Relaxed structures: I41md NbP(001) on P63/mmc CaIn2P2(0001)

6 cells of NbP(001) on 5 of CaIn2P2(0001), with [100] along [1-100]; the film is strained by +4.8% and +0.9% in the plane and −2.4% along its normal. The learned potential PET-MAD placed the film on the substrate, for up to three pairs of terminations. DFT then relaxed up to 6 Å on each side of the interface, with the rest of the substrate held and the rest of the film rigid, and the same atoms of each slab alone.

The interface (15 Ca, 30 In, 30 Nb and 60 P atoms), relaxed in r2SCAN+rVV10:
135
Lattice="0 6.9899 0 -10.089 -3.4949 0 0 0 51.2" pbc="T T F"
In -8.072 -2.331 6.86
In -6.054 1.164 6.86
In -2.018 1.164 6.86
In -4.036 4.659 6.86
In 0 4.659 6.86
P -6.053 -1.163 8.117
P -8.07 2.332 8.117
P -4.035 2.332 8.117
P 0.001 2.332 8.117
P -2.017 5.827 8.117
Ca -10.087 -3.492 9.845
Ca -8.069 0.003 9.845
Ca -4.034 0.003 9.845
Ca -6.052 3.498 9.845
Ca -2.016 3.498 9.845
P -8.071 -2.33 11.662
P -6.053 1.165 11.662
P -2.018 1.165 11.662
P -4.036 4.66 11.662
P 0 4.66 11.662
In -6.053 -1.165 12.839
In -8.071 2.33 12.839
In -4.036 2.33 12.839
In 0 2.33 12.839
In -2.018 5.825 12.839
In -6.053 -1.165 15.618
In -8.071 2.33 15.618
In -4.036 2.33 15.618
In 0 2.33 15.618
In -2.018 5.825 15.618
P -8.071 -2.33 16.795
P -6.053 1.165 16.795
P -2.018 1.165 16.795
P -4.036 4.66 16.795
P 0 4.66 16.795
Ca -8.071 0 18.584
Ca -4.036 0 18.584
Ca 0 0 18.584
Ca -6.053 3.495 18.584
Ca -2.018 3.495 18.584
P -6.053 -1.165 20.373
P -8.071 2.33 20.373
P -4.036 2.33 20.373
P 0 2.33 20.373
P -2.018 5.825 20.373
In -8.071 -2.33 21.55
In -6.053 1.165 21.55
In -2.018 1.165 21.55
In -4.036 4.66 21.55
In 0 4.66 21.55
In -8.071 -2.33 24.329
In -6.053 1.165 24.329
In -2.018 1.165 24.329
In -4.036 4.66 24.329
In 0 4.66 24.329
P -6.053 -1.165 25.506
P -8.071 2.33 25.506
P -4.036 2.33 25.506
P 0 2.33 25.506
P -2.018 5.825 25.506
Ca -8.068 -0.05 27.207
Ca -4.002 -0.039 27.333
Ca 0.001 0.045 27.284
Ca -6.05 3.54 27.274
Ca -2.046 3.455 27.333
P -10.059 1.161 28.777
P -6.074 1.164 28.776
P -8.06 -2.328 29.082
P -1.942 1.183 29.408
P -4.101 4.687 29.357
In -8.067 2.259 30.103
In -4.189 2.243 30.19
In -1.868 5.71 30.201
In -9.844 -0.904 30.41
In -6.265 -0.909 30.408
Nb -8.047 -2.706 32.319
Nb -1.318 0.803 32.31
Nb -4.666 4.303 32.313
Nb -8.048 0.64 32.541
Nb -4.774 0.643 32.542
Nb -1.219 4.146 32.553
P -2.995 -1.009 33.222
P -9.719 2.531 33.214
P -6.368 2.527 33.205
P -2.997 2.484 33.22
P -9.704 -1.111 33.354
P -6.383 -1.11 33.351
Nb -4.68 2.447 35.128
Nb -8.042 2.462 35.145
Nb -1.315 5.943 35.135
Nb -8.041 -1.067 35.23
Nb -4.664 -1.047 35.184
Nb -1.334 2.446 35.188
P -9.734 -2.807 36.092
P -9.726 0.711 36.09
P -6.358 0.712 36.088
P -2.999 0.703 36.078
P -6.349 4.182 36.09
P -2.998 4.198 36.077
Nb -9.723 -1.047 37.954
Nb -6.36 -1.047 37.954
Nb -9.723 2.448 37.954
Nb -6.36 2.448 37.954
Nb -2.997 2.448 37.954
Nb -2.997 5.942 37.954
P -8.042 0.701 38.856
P -4.679 0.701 38.856
P -1.316 0.701 38.856
P -8.042 4.196 38.856
P -4.679 4.196 38.856
P -1.316 4.196 38.856
Nb -9.723 -2.801 40.737
Nb -9.723 0.694 40.737
Nb -6.36 0.694 40.737
Nb -2.997 0.694 40.737
Nb -6.36 4.188 40.737
Nb -2.997 4.188 40.737
P -8.039 -1.056 41.652
P -4.676 -1.056 41.652
P -8.039 2.439 41.652
P -4.676 2.439 41.652
P -1.313 2.439 41.652
P -1.313 5.934 41.652
Nb -8.036 0.692 43.57
Nb -4.673 0.692 43.57
Nb -1.31 0.692 43.57
Nb -8.036 4.187 43.57
Nb -4.673 4.187 43.57
Nb -1.31 4.186 43.57
P -9.72 -1.058 44.394
P -6.358 -1.058 44.394
P -9.72 2.437 44.394
P -6.358 2.437 44.394
P -2.994 2.437 44.394
P -2.994 5.932 44.394

The strained slab of I41md NbP(001) alone (30 Nb and 30 P atoms), relaxed in r2SCAN+rVV10:
60
Lattice="0 6.9899 0 -10.089 -3.4949 0 0 0 25.6" pbc="T T F"
Nb -8.02 0.68 6.917
Nb -4.656 0.68 6.92
Nb -1.293 0.68 6.914
Nb -8.019 4.175 6.917
Nb -4.656 4.175 6.92
Nb -1.293 4.175 6.914
P -6.339 -1.067 7.349
P -9.702 2.427 7.35
P -6.339 2.427 7.347
P -2.973 2.427 7.349
P -2.973 5.922 7.35
P -9.701 -1.068 7.351
Nb -8.02 -1.07 9.369
Nb -4.657 -1.07 9.369
Nb -8.02 2.425 9.369
Nb -4.657 2.425 9.368
Nb -1.294 2.425 9.37
Nb -1.294 5.92 9.37
P -9.701 -2.817 10.309
P -9.701 0.678 10.309
P -6.338 0.678 10.309
P -2.975 0.678 10.309
P -6.338 4.173 10.309
P -2.975 4.173 10.309
Nb -9.7 -1.07 12.193
Nb -6.337 -1.07 12.193
Nb -9.7 2.425 12.193
Nb -6.337 2.425 12.193
Nb -2.974 2.425 12.193
Nb -2.974 5.92 12.193
P -8.019 0.678 13.095
P -4.656 0.678 13.095
P -1.293 0.678 13.095
P -8.019 4.173 13.095
P -4.656 4.173 13.095
P -1.293 4.173 13.095
Nb -9.7 -2.824 14.975
Nb -9.7 0.671 14.975
Nb -6.337 0.671 14.975
Nb -2.974 0.671 14.975
Nb -6.337 4.166 14.975
Nb -2.974 4.166 14.975
P -8.016 -1.078 15.891
P -4.653 -1.078 15.891
P -8.016 2.417 15.891
P -4.653 2.417 15.891
P -1.29 2.417 15.891
P -1.29 5.912 15.891
Nb -8.013 0.669 17.808
Nb -4.65 0.669 17.808
Nb -1.287 0.669 17.808
Nb -8.013 4.164 17.808
Nb -4.65 4.164 17.808
Nb -1.287 4.164 17.808
P -9.697 -1.08 18.632
P -6.335 -1.08 18.632
P -9.697 2.415 18.632
P -6.335 2.414 18.632
P -2.971 2.414 18.632
P -2.971 5.909 18.632
